Relaxed surfaces of YCo4B4 (P42/nmc)

Miller indices refer to the conventional cell with roughly a = 5.0 Å, c = 7.0 Å. A slab's termination, or an adsorbate's site, needn't be the most stable one. Unless it was free, the lattice is the bulk crystal's, which may come from another functional.

A (001) slab (32 B, 32 Co and 8 Y atoms), relaxed in RPBE with the first 38 atoms held:
72
Lattice="5.0385 0 0 0 10.075 0 0 0 29.3506" pbc="T T F"
Y 3.779 3.78 11.162
Y 3.779 8.817 11.162
Co 1.26 0.022 12.118
Co 1.26 2.499 12.119
Co 1.26 5.059 12.118
Co 1.26 7.536 12.119
B 2.897 1.26 12.285
B 4.661 1.26 12.285
B 2.897 6.298 12.285
B 4.661 6.298 12.285
B 0.378 3.779 13.552
B 2.141 3.779 13.552
B 0.378 8.817 13.552
B 2.141 8.817 13.552
Co 3.779 2.541 13.718
Co 3.779 5.018 13.719
Co 3.779 7.578 13.718
Co 3.779 10.056 13.719
Y 1.26 1.26 14.675
Y 1.26 6.298 14.675
Co 2.54 3.779 15.632
Co 5.018 3.779 15.632
Co 2.54 8.816 15.632
Co 5.018 8.816 15.632
B 3.779 0.378 15.798
B 3.779 2.142 15.796
B 3.779 5.416 15.798
B 3.779 7.18 15.796
B 1.26 2.9 17.067
B 1.26 4.664 17.064
B 1.26 7.938 17.067
B 1.26 9.702 17.064
Co 0.021 1.264 17.231
Co 2.498 1.264 17.231
Co 0.021 6.301 17.231
Co 2.498 6.301 17.231
Y 3.779 3.782 18.187
Y 3.779 8.819 18.187
Y 1.26 1.261 7.764
B 3.779 0.385 8.68
B 3.779 2.137 8.681
Co 2.545 3.786 8.759
Co 5.012 3.786 8.759
Co 2.545 8.81 8.759
Co 5.012 8.81 8.759
B 3.779 5.38 8.883
B 3.779 7.216 8.883
B 1.26 2.866 10.069
B 1.26 4.65 10.1
Co 0.052 6.298 10.138
Co 2.467 6.298 10.138
B 1.26 7.947 10.101
B 1.26 9.731 10.068
Co 0.018 1.261 10.215
Co 2.502 1.261 10.215
Co 1.26 5.07 19.098
Co 1.26 7.531 19.099
Co 1.26 0.051 19.226
Co 1.26 2.475 19.227
B 2.888 1.263 19.254
B 4.669 1.263 19.254
B 2.882 6.301 19.289
B 4.676 6.301 19.289
Co 3.779 2.567 20.559
B 0.371 3.816 20.557
B 2.148 3.816 20.557
Co 3.779 5.032 20.639
Co 3.779 7.569 20.639
B 0.371 8.786 20.557
B 2.148 8.786 20.557
Co 3.779 10.035 20.559
Y 1.26 6.3 21.606

A (001) slab with H added as an adsorbate (32 B, 32 Co, 1 H and 8 Y atoms), relaxed in RPBE with the first 55 atoms held:
73
Lattice="5.0385 0 0 0 10.075 0 0 0 29.3506" pbc="T T F"
Y 1.26 1.261 6.514
B 3.779 0.385 7.43
B 3.779 2.137 7.431
Co 2.545 3.786 7.509
Co 5.012 3.786 7.509
Co 2.545 8.81 7.509
Co 5.012 8.81 7.509
B 3.779 5.38 7.633
B 3.779 7.216 7.633
B 1.26 2.866 8.819
B 1.26 9.731 8.818
B 1.26 4.65 8.85
Co 0.052 6.298 8.888
Co 2.467 6.298 8.888
B 1.26 7.947 8.851
Co 0.018 1.261 8.965
Co 2.502 1.261 8.965
Y 3.779 3.78 9.912
Y 3.779 8.817 9.912
Co 1.26 0.022 10.868
Co 1.26 2.499 10.869
Co 1.26 5.059 10.868
Co 1.26 7.536 10.869
B 2.897 1.26 11.035
B 4.661 1.26 11.035
B 2.897 6.298 11.035
B 4.661 6.298 11.035
B 0.378 3.779 12.302
B 2.141 3.779 12.302
B 0.378 8.817 12.302
B 2.141 8.817 12.302
Co 3.779 2.541 12.468
Co 3.779 5.018 12.469
Co 3.779 7.578 12.468
Co 3.779 10.056 12.469
Y 1.26 1.26 13.425
Y 1.26 6.298 13.425
Co 2.54 3.779 14.382
Co 5.018 3.779 14.382
Co 2.54 8.816 14.382
Co 5.018 8.816 14.382
B 3.779 0.378 14.548
B 3.779 2.142 14.546
B 3.779 5.416 14.548
B 3.779 7.18 14.546
B 1.26 2.9 15.817
B 1.26 4.664 15.814
B 1.26 7.938 15.817
B 1.26 9.702 15.814
Co 0.021 1.264 15.981
Co 2.498 1.264 15.981
Co 0.021 6.301 15.981
Co 2.498 6.301 15.981
Y 3.779 3.782 16.937
Y 3.779 8.819 16.937
Co 1.259 5.075 17.856
Co 1.259 7.525 17.857
Co 1.26 0.048 17.974
B 2.888 1.263 17.999
B 4.67 1.263 17.999
Co 1.26 2.477 17.975
B 2.886 6.3 18.025
B 4.671 6.3 18.025
Co 3.779 2.564 19.3
B 0.372 3.816 19.31
B 2.148 3.816 19.31
B 0.372 8.786 19.31
B 2.148 8.786 19.311
Co 3.779 10.037 19.3
Co 3.779 5.041 19.433
Co 3.779 7.56 19.433
Y 1.26 6.3 20.362
H 3.779 6.301 20.584

A (001) slab with H added as an adsorbate (32 B, 32 Co, 1 H and 8 Y atoms), relaxed in RPBE with the first 55 atoms held:
73
Lattice="5.0385 0 0 0 10.075 0 0 0 29.3506" pbc="T T F"
Y 1.26 6.3 6.494
Co 3.779 2.567 7.541
B 0.371 3.816 7.544
B 2.148 3.816 7.544
Co 3.779 5.032 7.462
Co 3.779 7.569 7.461
B 0.371 8.786 7.543
B 2.148 8.786 7.543
Co 3.779 10.035 7.541
B 2.888 1.263 8.846
B 4.669 1.263 8.846
B 2.882 6.301 8.811
B 4.676 6.301 8.811
Co 1.26 0.051 8.875
Co 1.26 2.475 8.873
Co 1.26 5.07 9.003
Co 1.26 7.531 9.001
Y 3.779 3.782 9.914
Y 3.779 8.819 9.914
Co 0.021 1.264 10.87
Co 2.498 1.264 10.87
Co 0.021 6.301 10.87
Co 2.498 6.301 10.87
B 1.26 2.9 11.034
B 1.26 4.664 11.036
B 1.26 7.938 11.034
B 1.26 9.702 11.036
B 3.779 0.378 12.303
B 3.779 2.142 12.305
B 3.779 5.416 12.303
B 3.779 7.18 12.305
Co 2.54 3.779 12.469
Co 5.018 3.779 12.469
Co 2.54 8.816 12.469
Co 5.018 8.816 12.469
Y 1.26 1.26 13.425
Y 1.26 6.298 13.425
Co 3.779 2.541 14.382
Co 3.779 5.018 14.381
Co 3.779 7.578 14.382
Co 3.779 10.056 14.381
B 0.378 3.779 14.548
B 2.141 3.779 14.548
B 0.378 8.817 14.548
B 2.141 8.817 14.548
B 2.897 1.26 15.816
B 4.661 1.26 15.816
B 2.897 6.298 15.816
B 4.661 6.298 15.816
Co 1.26 0.022 15.983
Co 1.26 2.499 15.982
Co 1.26 5.059 15.983
Co 1.26 7.536 15.982
Y 3.779 3.78 16.939
Y 3.779 8.817 16.939
Co 0.019 1.27 17.894
Co 2.5 1.27 17.894
B 1.259 2.877 18.018
B 1.26 4.659 18.017
Co 0.051 6.304 17.95
Co 2.468 6.304 17.95
B 1.26 7.949 17.998
B 1.26 9.736 18.037
B 3.779 5.358 19.203
B 3.779 7.204 19.21
Co 2.545 8.798 19.337
Co 5.013 8.798 19.337
B 3.779 0.379 19.426
B 3.779 2.129 19.421
Co 2.54 3.776 19.408
Co 5.018 3.776 19.408
Y 1.26 1.223 20.36
H 1.26 3.608 20.511

A (001) slab with S added as an adsorbate (32 B, 32 Co, 1 S and 8 Y atoms), relaxed in RPBE with the first 55 atoms held:
73
Lattice="5.0385 0 0 0 10.075 0 0 0 29.3506" pbc="T T F"
Y 1.26 1.261 6.514
B 3.779 0.385 7.43
B 3.779 2.137 7.431
Co 2.545 3.786 7.509
Co 5.012 3.786 7.509
Co 2.545 8.81 7.509
Co 5.012 8.81 7.509
B 3.779 5.38 7.633
B 3.779 7.216 7.633
B 1.26 2.866 8.819
B 1.26 9.731 8.818
B 1.26 4.65 8.85
Co 0.052 6.298 8.888
Co 2.467 6.298 8.888
B 1.26 7.947 8.851
Co 0.018 1.261 8.965
Co 2.502 1.261 8.965
Y 3.779 3.78 9.912
Y 3.779 8.817 9.912
Co 1.26 0.022 10.868
Co 1.26 2.499 10.869
Co 1.26 5.059 10.868
Co 1.26 7.536 10.869
B 2.897 1.26 11.035
B 4.661 1.26 11.035
B 2.897 6.298 11.035
B 4.661 6.298 11.035
B 0.378 3.779 12.302
B 2.141 3.779 12.302
B 0.378 8.817 12.302
B 2.141 8.817 12.302
Co 3.779 2.541 12.468
Co 3.779 5.018 12.469
Co 3.779 7.578 12.468
Co 3.779 10.056 12.469
Y 1.26 1.26 13.425
Y 1.26 6.298 13.425
Co 2.54 3.779 14.382
Co 5.018 3.779 14.382
Co 2.54 8.816 14.382
Co 5.018 8.816 14.382
B 3.779 0.378 14.548
B 3.779 2.142 14.546
B 3.779 5.416 14.548
B 3.779 7.18 14.546
B 1.26 2.9 15.817
B 1.26 4.664 15.814
B 1.26 7.938 15.817
B 1.26 9.702 15.814
Co 0.021 1.264 15.981
Co 2.498 1.264 15.981
Co 0.021 6.301 15.981
Co 2.498 6.301 15.981
Y 3.779 3.782 16.937
Y 3.779 8.819 16.937
Co 1.26 5.08 17.877
Co 1.26 7.52 17.878
Co 1.26 0.046 17.967
B 2.89 1.263 17.991
B 4.667 1.263 17.991
Co 1.26 2.479 17.968
B 2.893 6.301 18.027
B 4.665 6.301 18.027
B 0.356 3.816 19.248
B 2.163 3.816 19.248
B 0.356 8.785 19.248
B 2.163 8.785 19.248
Co 3.779 2.558 19.294
Co 3.779 10.044 19.294
Co 3.779 5.052 19.471
Co 3.779 7.549 19.471
Y 1.26 6.301 20.523
S 3.779 6.3 21.389
